Relaxed structures from a DFT study of P substituting for Al at the Σ5 (310)[001] symmetric tilt grain boundary in θ-CuAl2

They can include metastable forms and reference structures, such as a clean host or a free molecule. Learned potentials proposed many of the starting structures, and made any amorphous part.

A periodic cell (Al111Cu56P), relaxed in r2SCAN with the first 28 atoms held:
168
Lattice="9.5995 0 0 -2.3999 9.4891 0 0 0 26.7024" pbc="T T T"
Cu 1.197 1.057 0
Cu 3.603 1.057 0
Cu 5.996 1.057 0
Cu 8.403 1.057 0
Al 0 3.394 0
Al 4.8 3.394 0
Al 2.4 5.23 0
Al 7.2 5.23 0
Al 0 6.384 0
Al 4.8 6.384 0
Al 2.4 8.301 0
Al 7.2 8.301 0
Al 0 8.804 1.514
Al 4.8 8.804 1.514
Al 2.4 2.554 1.641
Al 7.2 2.554 1.641
Cu -1.173 4.744 1.987
Cu 1.174 4.744 1.987
Cu 3.627 4.744 1.987
Cu 5.973 4.744 1.987
Cu -1.173 4.744 24.716
Cu 1.174 4.744 24.716
Cu 3.627 4.744 24.716
Cu 5.973 4.744 24.716
Al 2.4 2.554 25.062
Al 7.2 2.554 25.062
Al 0 8.804 25.188
Al 4.8 8.804 25.188
Al 0.002 0.73 2.245
Al 4.8 0.731 2.242
Al 2.398 6.949 2.273
Al 7.199 6.95 2.273
Al -0.005 3.115 3.519
Al 4.8 3.115 3.521
Al -0.004 6.304 3.617
Al 4.801 6.302 3.621
Cu -1.198 8.562 3.79
Cu 1.192 8.566 3.788
Cu 3.602 8.565 3.788
Cu 5.994 8.563 3.791
Al 2.398 1.309 4.074
Al 7.201 1.309 4.08
Al 2.398 4.497 4.216
Al 7.2 4.5 4.217
Al 2.386 6.94 5.367
Al 7.189 6.931 5.386
Al -0.003 0.596 5.462
Al 4.796 0.595 5.465
Cu 1.196 2.831 5.726
Cu 3.595 2.831 5.73
Cu 5.999 2.834 5.739
Cu 8.393 2.833 5.74
Al -0.018 5.072 6.006
Al 4.798 5.074 6.012
Al 4.791 8.286 6.048
Al -0.013 8.289 6.052
Al 2.389 1.207 7.295
Al 7.189 1.195 7.287
Al 2.388 4.407 7.339
Al 7.187 4.398 7.386
Cu -1.219 6.648 7.626
Cu 1.179 6.652 7.591
Cu 3.584 6.663 7.596
Cu 5.984 6.656 7.632
Al 2.379 8.886 7.889
Al 7.188 8.886 7.875
Al -0.008 2.549 7.968
Al 4.788 2.557 7.967
Al -0.045 4.992 9.139
Al 4.798 4.997 9.134
Al -0.023 8.162 9.271
Al 4.781 8.174 9.271
Cu 3.576 0.922 9.55
Cu 5.995 0.921 9.535
Cu 8.372 0.91 9.538
Cu 1.183 0.909 9.55
Al 2.377 3.192 9.727
Al 7.181 3.194 9.777
Al 2.372 6.412 9.792
Al 7.181 6.309 9.881
Al -0.029 2.534 11.002
Al 4.789 2.54 11.002
Al 7.171 8.739 11.097
Al 2.38 8.772 11.108
Cu 1.188 4.811 11.284
Cu 3.56 4.819 11.28
Cu 5.979 4.693 11.499
Cu 8.369 4.684 11.508
Al -0.048 6.924 11.714
Al 4.803 6.926 11.712
Al 2.378 0.594 11.78
Al 7.178 0.674 11.828
Al 7.175 6.118 13.35
Al -0.087 1.139 13.352
Al 4.841 1.134 13.355
P 2.407 2.427 13.356
Al 7.167 3.159 13.354
Al 0.366 3.895 13.354
Al 4.398 3.931 13.353
Al 2.362 6.051 13.352
Cu -1.231 8.42 13.354
Cu 1.185 8.392 13.354
Cu 3.572 8.387 13.353
Cu 5.969 8.414 13.352
Al 2.374 0.593 14.928
Al 7.176 0.675 14.876
Al -0.054 6.924 14.997
Al 4.799 6.924 14.991
Cu 5.975 4.692 15.205
Cu 8.364 4.686 15.196
Cu 1.182 4.814 15.423
Cu 3.554 4.82 15.425
Al 7.166 8.741 15.608
Al 2.376 8.779 15.6
Al -0.036 2.538 15.703
Al 4.781 2.541 15.706
Al 7.176 6.308 16.826
Al 7.174 3.195 16.93
Al 2.363 6.409 16.916
Al 2.367 3.192 16.979
Cu 1.175 0.91 17.153
Cu 3.567 0.923 17.158
Cu 5.987 0.921 17.169
Cu 8.364 0.913 17.166
Al -0.028 8.166 17.437
Al 4.779 8.175 17.433
Al -0.051 4.995 17.568
Al 4.795 4.997 17.571
Al -0.016 2.55 18.737
Al 4.78 2.557 18.735
Al 2.369 8.887 18.818
Al 7.179 8.887 18.831
Cu -1.223 6.651 19.08
Cu 1.174 6.652 19.116
Cu 3.579 6.665 19.109
Cu 5.978 6.656 19.072
Al 7.183 4.399 19.317
Al 2.38 1.206 19.41
Al 7.183 1.194 19.418
Al 2.385 4.408 19.366
Al -0.026 5.073 20.702
Al 4.791 5.075 20.692
Al -0.014 8.29 20.652
Al 4.792 8.286 20.656
Cu 1.191 2.833 20.977
Cu 3.59 2.829 20.973
Cu 5.993 2.837 20.964
Cu 8.388 2.832 20.963
Al -0.005 0.595 21.24
Al 4.794 0.597 21.24
Al 2.385 6.942 21.338
Al 7.184 6.933 21.318
Al 2.396 4.496 22.488
Al 7.199 4.5 22.485
Al 2.393 1.309 22.63
Al 7.196 1.308 22.62
Cu -1.198 8.561 22.913
Cu 1.192 8.566 22.917
Cu 3.602 8.565 22.915
Cu 5.994 8.564 22.915
Al -0.001 6.304 23.087
Al 4.803 6.304 23.081
Al -0.008 3.119 23.182
Al 4.797 3.116 23.182
Al 2.4 6.948 24.43
Al 7.197 6.949 24.431
Al 0.002 0.729 24.456
Al 4.801 0.73 24.46

A periodic cell (Al111Cu56P), relaxed in r2SCAN with the first 28 atoms held:
168
Lattice="9.5995 0 0 -2.3999 9.4891 0 0 0 26.7024" pbc="T T T"
Cu 1.197 1.057 0
Cu 3.603 1.057 0
Cu 5.996 1.057 0
Cu 8.403 1.057 0
Al 0 3.394 0
Al 4.8 3.394 0
Al 2.4 5.23 0
Al 7.2 5.23 0
Al 0 6.384 0
Al 4.8 6.384 0
Al 2.4 8.301 0
Al 7.2 8.301 0
Al 0 8.804 1.514
Al 4.8 8.804 1.514
Al 2.4 2.554 1.641
Al 7.2 2.554 1.641
Cu -1.173 4.744 1.987
Cu 1.174 4.744 1.987
Cu 3.627 4.744 1.987
Cu 5.973 4.744 1.987
Cu -1.173 4.744 24.716
Cu 1.174 4.744 24.716
Cu 3.627 4.744 24.716
Cu 5.973 4.744 24.716
Al 2.4 2.554 25.062
Al 7.2 2.554 25.062
Al 0 8.804 25.188
Al 4.8 8.804 25.188
Al 0.002 0.731 2.247
Al 4.798 0.729 2.245
Al 2.398 6.95 2.278
Al 7.197 6.949 2.275
Al -0.005 3.116 3.523
Al 4.795 3.115 3.527
Al -0.004 6.303 3.62
Al 4.795 6.303 3.62
Cu -1.2 8.564 3.789
Cu 1.192 8.566 3.797
Cu 3.599 8.566 3.797
Cu 5.989 8.565 3.792
Al 2.4 1.31 4.083
Al 7.193 1.31 4.084
Al 2.397 4.493 4.219
Al 7.198 4.497 4.221
Al 2.384 6.931 5.376
Al 7.184 6.94 5.381
Al -0.008 0.594 5.464
Al 4.79 0.59 5.486
Cu 1.192 2.829 5.74
Cu 3.59 2.826 5.745
Cu 5.991 2.83 5.745
Cu 8.389 2.827 5.742
Al -0.019 5.076 6
Al 4.782 5.073 6.003
Al -0.016 8.296 6.057
Al 4.785 8.296 6.058
Al 2.389 1.204 7.319
Al 7.176 1.206 7.319
Al 2.38 4.408 7.352
Al 7.184 4.405 7.359
Cu -1.223 6.658 7.617
Cu 1.17 6.655 7.609
Cu 3.576 6.657 7.604
Cu 5.974 6.654 7.616
Al 2.372 8.898 7.915
Al 7.172 8.897 7.885
Al 4.783 2.548 7.99
Al -0.018 2.563 7.978
Al -0.036 4.995 9.142
Al 4.773 4.989 9.127
Al -0.033 8.189 9.266
Al 4.773 8.185 9.259
Cu 1.177 0.934 9.555
Cu 3.574 0.942 9.615
Cu 5.97 0.935 9.618
Cu 8.367 0.931 9.562
Al 2.38 3.186 9.75
Al 7.162 3.18 9.753
Al 2.375 6.337 9.801
Al 7.165 6.379 9.83
Al -0.029 2.567 11.055
Al 2.371 8.691 11.052
Al 7.163 8.777 11.104
Al 4.769 2.473 11.267
Cu 3.543 4.728 11.35
Cu 5.991 4.729 11.349
Cu 1.191 4.779 11.38
Cu 8.338 4.774 11.377
Al -0.035 6.976 11.706
Al 4.761 6.987 11.706
Al 2.367 0.729 11.844
Al 7.175 0.763 11.858
P 4.711 1.126 13.357
Al -0.009 1.247 13.353
Al 2.408 3.207 13.359
Al 7.118 3.22 13.353
Al -0.035 4.219 13.354
Al 4.762 4.617 13.354
Al 2.337 6.165 13.351
Al 7.187 6.171 13.352
Cu -1.235 8.483 13.353
Cu 1.173 8.491 13.353
Cu 3.551 8.528 13.354
Cu 5.961 8.502 13.352
Al 7.172 0.764 14.847
Al 2.367 0.728 14.861
Al -0.037 6.976 15.002
Al 4.759 6.986 15.002
Cu 1.189 4.78 15.326
Cu 8.336 4.777 15.33
Al 4.772 2.477 15.443
Cu 3.54 4.73 15.356
Cu 5.99 4.733 15.359
Al 7.162 8.783 15.599
Al -0.031 2.569 15.651
Al 2.369 8.692 15.659
Al 2.371 6.335 16.907
Al 7.165 6.382 16.875
Al 2.376 3.186 16.957
Al 7.16 3.182 16.956
Cu 1.176 0.935 17.147
Cu 3.573 0.942 17.092
Cu 5.97 0.935 17.088
Cu 8.366 0.933 17.146
Al -0.027 8.192 17.442
Al 4.776 8.189 17.45
Al -0.038 4.997 17.565
Al 4.771 4.992 17.58
Al 4.784 2.549 18.714
Al -0.018 2.563 18.727
Al 2.371 8.898 18.792
Al 7.173 8.899 18.821
Cu -1.223 6.662 19.087
Cu 1.171 6.655 19.098
Cu 3.577 6.658 19.102
Cu 5.975 6.655 19.088
Al 7.187 4.409 19.347
Al 2.386 1.204 19.386
Al 7.172 1.204 19.386
Al 2.381 4.408 19.351
Al -0.015 8.297 20.648
Al 4.787 8.295 20.645
Al -0.02 5.076 20.704
Al 4.782 5.074 20.701
Cu 1.192 2.83 20.964
Cu 3.59 2.826 20.958
Cu 5.991 2.831 20.958
Cu 8.389 2.826 20.962
Al -0.005 0.596 21.239
Al 4.795 0.592 21.217
Al 2.383 6.93 21.329
Al 7.186 6.941 21.323
Al 2.398 4.492 22.485
Al 7.198 4.497 22.481
Al 2.396 1.309 22.621
Al 7.189 1.309 22.62
Cu -1.198 8.564 22.913
Cu 1.194 8.568 22.908
Cu 3.601 8.565 22.904
Cu 5.99 8.566 22.913
Al -0.001 6.304 23.082
Al 4.799 6.303 23.081
Al -0.004 3.118 23.18
Al 4.796 3.117 23.177
Al 2.398 6.949 24.425
Al 7.196 6.948 24.427
Al 0.004 0.729 24.456
Al 4.802 0.726 24.457

A periodic cell (Al111Cu56P), relaxed in r2SCAN with the first 28 atoms held:
168
Lattice="9.5995 0 0 -2.3999 9.4891 0 0 0 26.7024" pbc="T T T"
Cu 1.197 1.057 0
Cu 3.603 1.057 0
Cu 5.996 1.057 0
Cu 8.403 1.057 0
Al 0 3.394 0
Al 4.8 3.394 0
Al 2.4 5.23 0
Al 7.2 5.23 0
Al 0 6.384 0
Al 4.8 6.384 0
Al 2.4 8.301 0
Al 7.2 8.301 0
Al 0 8.804 1.514
Al 4.8 8.804 1.514
Al 2.4 2.554 1.641
Al 7.2 2.554 1.641
Cu -1.173 4.744 1.987
Cu 1.174 4.744 1.987
Cu 3.627 4.744 1.987
Cu 5.973 4.744 1.987
Cu -1.173 4.744 24.716
Cu 1.174 4.744 24.716
Cu 3.627 4.744 24.716
Cu 5.973 4.744 24.716
Al 2.4 2.554 25.062
Al 7.2 2.554 25.062
Al 0 8.804 25.188
Al 4.8 8.804 25.188
Al 0 0.731 2.247
Al 4.802 0.732 2.248
Al 2.399 6.948 2.275
Al 7.199 6.949 2.277
Al -0.005 3.116 3.524
Al 4.795 3.118 3.527
Al -0.002 6.3 3.623
Al 4.796 6.299 3.629
Cu -1.199 8.562 3.792
Cu 1.191 8.563 3.792
Cu 3.601 8.561 3.794
Cu 5.991 8.562 3.797
Al 2.397 1.31 4.085
Al 7.2 1.312 4.082
Al 2.397 4.498 4.221
Al 7.199 4.498 4.22
Al 2.385 6.932 5.39
Al 7.184 6.931 5.391
Al -0.007 0.596 5.471
Al 4.794 0.596 5.462
Cu 1.191 2.835 5.739
Cu 3.589 2.831 5.745
Cu 5.992 2.835 5.745
Cu 8.389 2.833 5.743
Al -0.02 5.077 6.014
Al 4.781 5.075 6.017
Al -0.017 8.28 6.054
Al 4.785 8.275 6.063
Al 2.371 1.199 7.294
Al 7.189 1.196 7.293
Al 2.378 4.402 7.371
Al 7.184 4.407 7.372
Cu 1.171 6.649 7.626
Cu 3.576 6.639 7.638
Cu 5.972 6.643 7.642
Cu -1.225 6.659 7.627
Al 2.374 8.876 7.876
Al 7.172 8.892 7.895
Al -0.018 2.571 7.981
Al 4.778 2.562 7.973
Al -0.033 4.997 9.163
Al 4.766 4.988 9.197
Al -0.036 8.168 9.29
Al 4.774 8.186 9.269
Cu 3.559 0.906 9.533
Cu 5.98 0.913 9.53
Cu 1.174 0.932 9.564
Cu 8.367 0.941 9.563
Al 2.378 3.2 9.768
Al 7.16 3.202 9.77
Al 2.38 6.366 9.857
Al 7.158 6.361 9.86
Al 4.766 2.526 10.979
Al -0.03 2.564 11.075
Al 2.367 8.771 11.099
Al 7.165 8.767 11.105
Cu 1.211 4.761 11.385
Cu 8.317 4.753 11.389
Cu 3.57 4.761 11.49
Cu 5.962 4.758 11.496
Al -0.038 6.96 11.736
Al 4.771 6.988 11.712
Al 2.379 0.742 11.834
Al 7.154 0.732 11.831
Al -0.038 1.221 13.356
Al 4.77 1.228 13.352
Al 2.337 3.138 13.352
Al 7.196 3.137 13.357
P 4.766 3.788 13.355
Al -0.034 4.329 13.354
Al 2.327 6.2 13.351
Al 7.196 6.208 13.351
Cu -1.234 8.499 13.354
Cu 1.166 8.493 13.352
Cu 3.561 8.478 13.354
Cu 5.962 8.489 13.353
Al 2.377 0.742 14.87
Al 7.153 0.731 14.875
Al -0.041 6.96 14.97
Al 4.766 6.987 14.993
Cu 3.568 4.763 15.215
Cu 5.96 4.761 15.212
Cu 1.21 4.762 15.319
Cu 8.316 4.755 15.318
Al -0.033 2.567 15.631
Al 2.362 8.771 15.608
Al 7.162 8.771 15.602
Al 4.767 2.53 15.729
Al 2.377 6.366 16.849
Al 7.159 6.359 16.848
Al 2.373 3.201 16.939
Al 7.156 3.203 16.94
Cu 1.171 0.933 17.139
Cu 8.364 0.942 17.145
Cu 3.556 0.907 17.171
Cu 5.978 0.913 17.174
Al -0.032 8.171 17.418
Al 4.776 8.188 17.438
Al -0.032 4.999 17.544
Al 4.766 4.988 17.509
Al -0.019 2.573 18.723
Al 4.779 2.563 18.731
Al 2.37 8.877 18.829
Al 7.17 8.893 18.813
Cu 1.172 6.649 19.08
Cu 3.577 6.641 19.067
Cu 5.973 6.643 19.063
Cu -1.225 6.661 19.08
Al 2.379 4.404 19.333
Al 7.185 4.408 19.333
Al 2.369 1.2 19.41
Al 7.186 1.196 19.412
Al -0.017 8.282 20.648
Al 4.786 8.277 20.641
Al -0.02 5.078 20.692
Al 4.78 5.075 20.689
Cu 1.189 2.837 20.964
Cu 3.587 2.83 20.958
Cu 5.991 2.836 20.958
Cu 8.388 2.833 20.961
Al -0.006 0.596 21.232
Al 4.798 0.596 21.238
Al 2.384 6.932 21.314
Al 7.182 6.932 21.314
Al 2.396 4.498 22.482
Al 7.196 4.499 22.482
Al 2.389 1.307 22.617
Al 7.194 1.311 22.621
Cu -1.198 8.561 22.909
Cu 1.192 8.563 22.913
Cu 3.601 8.561 22.907
Cu 5.992 8.563 22.908
Al 0.001 6.3 23.08
Al 4.799 6.299 23.074
Al -0.005 3.119 23.179
Al 4.796 3.12 23.176
Al 2.4 6.947 24.428
Al 7.197 6.948 24.427
Al 0.002 0.728 24.455
Al 4.804 0.731 24.453

A periodic cell (Al111Cu56P), relaxed in r2SCAN with the first 28 atoms held:
168
Lattice="9.5995 0 0 -2.3999 9.4891 0 0 0 26.7024" pbc="T T T"
Cu 1.197 1.057 0
Cu 3.603 1.057 0
Cu 5.996 1.057 0
Cu 8.403 1.057 0
Al 0 3.394 0
Al 4.8 3.394 0
Al 2.4 5.23 0
Al 7.2 5.23 0
Al 0 6.384 0
Al 4.8 6.384 0
Al 2.4 8.301 0
Al 7.2 8.301 0
Al 0 8.804 1.514
Al 4.8 8.804 1.514
Al 2.4 2.554 1.641
Al 7.2 2.554 1.641
Cu -1.173 4.744 1.987
Cu 1.174 4.744 1.987
Cu 3.627 4.744 1.987
Cu 5.973 4.744 1.987
Cu -1.173 4.744 24.716
Cu 1.174 4.744 24.716
Cu 3.627 4.744 24.716
Cu 5.973 4.744 24.716
Al 2.4 2.554 25.062
Al 7.2 2.554 25.062
Al 0 8.804 25.188
Al 4.8 8.804 25.188
Al -0.001 0.725 2.243
Al 4.799 0.72 2.247
Al 2.399 6.947 2.276
Al 7.197 6.947 2.275
Al -0.011 3.114 3.514
Al 4.799 3.114 3.514
Al -0.003 6.295 3.632
Al 4.796 6.297 3.631
Cu 1.191 8.55 3.801
Cu -1.201 8.558 3.789
Cu 3.6 8.552 3.802
Cu 5.992 8.561 3.791
Al 2.396 1.299 4.07
Al 7.198 1.306 4.076
Al 2.397 4.497 4.215
Al 7.195 4.503 4.218
Al 4.797 0.608 5.435
Al 2.386 6.924 5.409
Al 7.184 6.933 5.393
Al -0.008 0.587 5.464
Cu 1.189 2.818 5.719
Cu 3.592 2.821 5.72
Cu 5.993 2.839 5.735
Cu 8.389 2.83 5.736
Al -0.005 5.078 6.025
Al 4.776 5.082 6.023
Al -0.018 8.283 6.061
Al 4.79 8.279 6.062
Al 2.384 1.202 7.296
Al 7.183 1.191 7.296
Al 2.384 4.372 7.314
Al 7.185 4.411 7.344
Cu -1.216 6.657 7.628
Cu 5.971 6.652 7.634
Cu 1.191 6.668 7.671
Cu 3.566 6.663 7.679
Al 2.382 8.938 7.837
Al 7.172 8.902 7.887
Al 4.785 2.534 7.964
Al -0.019 2.559 7.965
Al -0.008 5 9.128
Al 4.764 4.983 9.13
Al -0.09 8.205 9.275
Al 4.836 8.218 9.272
Cu 1.175 0.941 9.559
Cu 3.58 0.879 9.568
Cu 5.97 0.898 9.572
Cu 8.371 0.962 9.567
Al 2.385 3.144 9.72
Al 7.165 3.183 9.728
P 2.387 6.356 9.83
Al 7.171 6.393 9.84
Al 2.374 8.556 11.002
Al -0.006 2.576 11.065
Al 4.756 2.559 11.056
Al 7.168 8.792 11.118
Cu 1.203 4.822 11.323
Cu 3.54 4.808 11.323
Cu 8.346 4.754 11.345
Cu 5.999 4.747 11.353
Al -0.136 6.97 11.732
Al 4.872 6.964 11.73
Al 2.387 0.676 11.823
Al 7.154 0.672 11.825
Al 4.763 1.183 13.316
Al 7.168 3.131 13.34
Al -0.017 4.28 13.328
Al 4.752 4.277 13.329
Cu 1.177 8.425 13.301
Cu 3.56 8.424 13.302
Al -0.027 1.221 13.351
Al 2.367 3.099 13.39
Al 2.367 6.1 13.373
Al 7.166 6.116 13.358
Cu -1.239 8.467 13.377
Cu 5.972 8.467 13.377
Al 2.376 0.687 14.863
Al 7.162 0.699 14.852
Al -0.027 6.947 14.98
Al 4.759 6.943 14.98
Cu 3.543 4.746 15.331
Cu 8.338 4.749 15.321
Cu 1.194 4.75 15.329
Cu 5.993 4.75 15.325
Al 4.769 2.534 15.597
Al -0.028 2.554 15.632
Al 2.37 8.761 15.569
Al 7.166 8.767 15.607
Al 2.372 6.378 16.863
Al 7.174 6.368 16.87
Al 2.375 3.186 16.962
Al 7.162 3.191 16.962
Cu 1.176 0.928 17.142
Cu 3.569 0.921 17.132
Cu 5.976 0.923 17.124
Cu 8.366 0.932 17.14
Al -0.026 8.18 17.425
Al 4.774 8.181 17.422
Al -0.031 4.995 17.558
Al 4.77 4.992 17.56
Al -0.019 2.559 18.725
Al 4.782 2.554 18.719
Al 2.373 8.893 18.811
Al 7.174 8.89 18.812
Cu -1.221 6.657 19.084
Cu 1.177 6.655 19.081
Cu 3.578 6.661 19.081
Cu 5.976 6.656 19.082
Al 2.388 4.411 19.345
Al 7.184 4.41 19.345
Al 2.384 1.197 19.399
Al 7.179 1.2 19.398
Al -0.01 8.288 20.646
Al 4.787 8.29 20.645
Al -0.017 5.077 20.694
Al 4.783 5.079 20.694
Cu 1.193 2.833 20.963
Cu 3.589 2.829 20.961
Cu 5.992 2.835 20.961
Cu 8.39 2.829 20.961
Al -0.004 0.595 21.237
Al 4.797 0.595 21.232
Al 2.388 6.935 21.319
Al 7.186 6.936 21.321
Al 2.398 4.498 22.484
Al 7.197 4.496 22.484
Al 2.395 1.309 22.622
Al 7.194 1.309 22.621
Cu -1.197 8.562 22.909
Cu 1.194 8.563 22.912
Cu 3.602 8.563 22.91
Cu 5.992 8.564 22.912
Al 0 6.302 23.079
Al 4.8 6.301 23.079
Al -0.006 3.12 23.179
Al 4.796 3.119 23.178
Al 2.398 6.947 24.426
Al 7.198 6.947 24.426
Al 0.001 0.727 24.453
Al 4.801 0.728 24.454

A periodic cell (Al111Cu56P), relaxed in r2SCAN with the first 28 atoms held:
168
Lattice="9.5995 0 0 -2.3999 9.4891 0 0 0 26.7024" pbc="T T T"
Cu 1.197 1.057 0
Cu 3.603 1.057 0
Cu 5.996 1.057 0
Cu 8.403 1.057 0
Al 0 3.394 0
Al 4.8 3.394 0
Al 2.4 5.23 0
Al 7.2 5.23 0
Al 0 6.384 0
Al 4.8 6.384 0
Al 2.4 8.301 0
Al 7.2 8.301 0
Al 0 8.804 1.514
Al 4.8 8.804 1.514
Al 2.4 2.554 1.641
Al 7.2 2.554 1.641
Cu -1.173 4.744 1.987
Cu 1.174 4.744 1.987
Cu 3.627 4.744 1.987
Cu 5.973 4.744 1.987
Cu -1.173 4.744 24.716
Cu 1.174 4.744 24.716
Cu 3.627 4.744 24.716
Cu 5.973 4.744 24.716
Al 2.4 2.554 25.062
Al 7.2 2.554 25.062
Al 0 8.804 25.188
Al 4.8 8.804 25.188
Al 0 0.73 2.244
Al 4.8 0.727 2.246
Al 2.399 6.946 2.272
Al 7.198 6.947 2.274
Al -0.002 3.113 3.517
Al 4.795 3.116 3.525
Al -0.006 6.3 3.617
Al 4.798 6.298 3.623
Cu -1.197 8.563 3.787
Cu 1.195 8.557 3.791
Cu 3.605 8.557 3.787
Cu 5.994 8.561 3.789
Al 2.404 1.308 4.076
Al 7.2 1.31 4.069
Al 2.401 4.493 4.222
Al 7.204 4.498 4.213
Al 4.802 0.602 5.441
Al 2.39 6.934 5.388
Al 7.188 6.931 5.376
Al 0.002 0.598 5.454
Cu 1.199 2.828 5.734
Cu 5.997 2.838 5.731
Cu 8.396 2.83 5.734
Cu 3.594 2.82 5.758
Al 0.004 5.076 6.005
Al 4.786 5.077 6.012
Al -0.007 8.283 6.046
Al 4.79 8.276 6.048
Al 2.375 1.184 7.313
Al 7.185 1.203 7.284
Al 7.197 4.415 7.335
Al 2.392 4.396 7.366
Cu -1.22 6.642 7.599
Cu 1.187 6.66 7.634
Cu 3.585 6.654 7.642
Cu 5.983 6.653 7.621
Al 2.411 8.903 7.834
Al 7.125 8.912 7.862
Al 4.782 2.527 7.98
Al -0.021 2.561 7.969
Al -0.003 4.995 9.134
Al 4.785 4.973 9.15
Al -0.159 8.204 9.164
Al 4.809 8.184 9.292
Cu 5.983 0.941 9.527
Cu 3.579 0.853 9.614
Cu 8.354 0.944 9.57
Cu 1.157 0.951 9.551
Al 7.173 3.195 9.721
Al 2.38 3.172 9.768
Al 7.154 6.381 9.843
Al 2.444 6.404 9.856
P 1.552 8.377 10.913
Al -0.035 2.546 11.093
Al 4.779 2.547 11.068
Al 7.17 8.8 11.124
Cu 8.34 4.723 11.35
Cu 6.002 4.728 11.391
Cu 1.193 4.775 11.366
Cu 3.544 4.768 11.385
Al -0.236 6.912 11.748
Al 4.819 6.934 11.72
Al 7.109 0.604 11.808
Al 2.314 0.844 11.893
Al 4.791 1.181 13.329
Cu 1.163 8.441 13.255
Al -0.114 1.203 13.372
Al 7.177 3.098 13.4
Al 4.764 4.209 13.366
Al -0.049 4.313 13.359
Al 2.376 6.093 13.38
Al 7.118 6.094 13.393
Cu 3.554 8.407 13.385
Cu 5.944 8.433 13.375
Cu -1.265 8.479 13.37
Al 2.333 3.151 13.451
Al 2.35 0.706 14.847
Al 7.148 0.676 14.886
Al -0.039 6.948 14.946
Al 4.754 6.936 15.027
Cu 8.321 4.759 15.349
Cu 3.529 4.745 15.352
Cu 5.972 4.744 15.36
Cu 1.18 4.76 15.354
Al 4.755 2.53 15.614
Al -0.042 2.558 15.635
Al 2.347 8.77 15.571
Al 7.153 8.764 15.609
Al 2.363 6.386 16.87
Al 7.145 6.375 16.879
Al 2.359 3.187 16.98
Al 7.152 3.185 16.972
Cu 1.165 0.93 17.145
Cu 3.555 0.92 17.123
Cu 5.963 0.927 17.147
Cu 8.357 0.934 17.152
Al -0.036 8.177 17.404
Al 4.768 8.196 17.458
Al -0.045 4.993 17.575
Al 4.753 4.995 17.583
Al -0.024 2.555 18.734
Al 4.773 2.553 18.731
Al 2.356 8.899 18.815
Al 7.168 8.9 18.823
Cu -1.232 6.667 19.084
Cu 1.163 6.663 19.079
Cu 3.566 6.666 19.092
Cu 5.967 6.658 19.098
Al 2.372 1.201 19.402
Al 7.172 1.203 19.409
Al 2.377 4.418 19.358
Al 7.178 4.415 19.355
Al -0.026 5.082 20.697
Al 4.775 5.08 20.705
Al -0.018 8.296 20.65
Al 4.78 8.293 20.653
Cu 1.185 2.836 20.971
Cu 3.582 2.832 20.965
Cu 5.986 2.836 20.972
Cu 8.383 2.832 20.966
Al -0.011 0.598 21.242
Al 4.788 0.597 21.235
Al 2.376 6.939 21.324
Al 7.181 6.938 21.326
Al 2.393 4.5 22.485
Al 7.194 4.499 22.488
Al 2.389 1.308 22.621
Al 7.188 1.309 22.625
Cu -1.202 8.563 22.911
Cu 1.189 8.567 22.914
Cu 3.598 8.563 22.912
Cu 5.989 8.566 22.917
Al -0.002 6.305 23.082
Al 4.797 6.305 23.086
Al -0.007 3.118 23.184
Al 4.791 3.119 23.183
Al 2.393 6.949 24.429
Al 7.195 6.948 24.429
Al 0 0.728 24.457
Al 4.798 0.728 24.456
